Relaxed surfaces of TlV3O9 (C2/c)

Miller indices refer to the conventional cell with roughly a = 14.6 Å, b = 7.3 Å, c = 10.5 Å, beta = 126.0°. A slab's termination, or an adsorbate's site, needn't be the most stable one. Unless it was free, the lattice is the bulk crystal's, which may come from another functional.

A (101) slab (54 O, 6 Tl and 18 V atoms), relaxed in r2SCAN with the first 36 atoms held:
78
Lattice="7.3041 0 0 0 22.3627 0 0 0 22.877" pbc="T T F"
O 7.114 10.003 8.677
O 3.842 21.185 8.677
O 6.655 0.175 8.796
O 3.652 2.32 8.812
O 0.649 4.466 8.828
O 4.301 11.356 8.796
O 0 13.502 8.812
O 3.003 15.647 8.828
O 3.462 5.819 8.946
O 0.19 17 8.946
O 4.563 8.256 9.387
O 6.394 19.437 9.387
V 4.395 6.715 9.975
V 6.561 17.896 9.975
O 5.987 5.962 10.136
O 4.969 17.143 10.136
O 5.987 3.109 10.249
V 7.015 4.536 10.193
Tl 5.478 10.126 10.193
O 4.969 14.291 10.249
V 3.942 15.717 10.193
Tl 5.478 21.308 10.193
V 4.395 2.356 10.41
V 6.561 13.538 10.41
O 4.563 0.815 10.998
O 6.394 11.997 10.998
O 3.462 3.252 11.439
O 0.19 14.434 11.439
O 0.649 4.605 11.557
O 3.652 6.751 11.573
O 6.655 8.896 11.589
O 3.003 15.787 11.557
O 0 17.932 11.573
O 4.301 20.078 11.589
O 3.842 10.25 11.708
O 7.114 21.431 11.708
O 4.243 11.099 6.119
O 3.589 20.459 6.076
O 3.617 1.728 6.167
O 7.196 12.86 6.176
O 0.966 15.258 6.541
O 2.632 4.157 6.562
V 0.799 13.623 7.208
V 2.825 2.535 7.25
O 2.348 12.79 7.303
V 3.361 11.324 7.411
Tl 1.807 16.872 7.431
Tl 1.809 5.777 7.472
V 2.963 20.321 7.525
O 1.279 1.704 7.592
O 2.304 9.814 7.646
O 1.343 21.245 7.589
O 0.751 7.479 7.821
O 2.613 18.642 7.939
V 0.951 0.247 8.505
V 1.128 9.026 8.568
O 1.665 0.307 10.144
O 1.665 8.765 10.241
V 1.129 0.045 11.818
V 0.951 8.825 11.88
O 2.608 12.792 12.424
O 0.752 1.592 12.565
O 2.304 21.619 12.739
O 1.279 7.368 12.793
O 1.343 10.191 12.796
Tl 1.809 3.295 12.913
V 2.96 11.118 12.854
Tl 1.807 14.56 12.952
V 3.361 20.11 12.974
V 2.825 6.536 13.135
O 2.348 18.643 13.081
V 0.8 17.809 13.177
O 2.631 4.915 13.823
O 0.968 16.174 13.844
O 3.617 7.344 14.219
O 7.198 18.572 14.209
O 3.585 10.994 14.305
O 4.242 20.334 14.266
